Relaxed crystal structures

BaLuScTe4 (Pnma), relaxed in r2SCAN+rVV10:
{"group": "Pnma", "cell": {"a": 13.463, "b": 4.336, "c": 15.764}, "sites": [["Ba", "4c", 0.7622, 0.25, 0.6726], ["Lu", "4c", 0.4161, 0.25, 0.0972], ["Sc", "4c", 0.446, 0.25, 0.6084], ["Te", "4c", 0.198, 0.25, 0.1518], ["Te", "4c", 0.1251, 0.25, 0.4704], ["Te", "4c", 0.5289, 0.25, 0.7811], ["Te", "4c", 0.4119, 0.25, 0.4273]]}
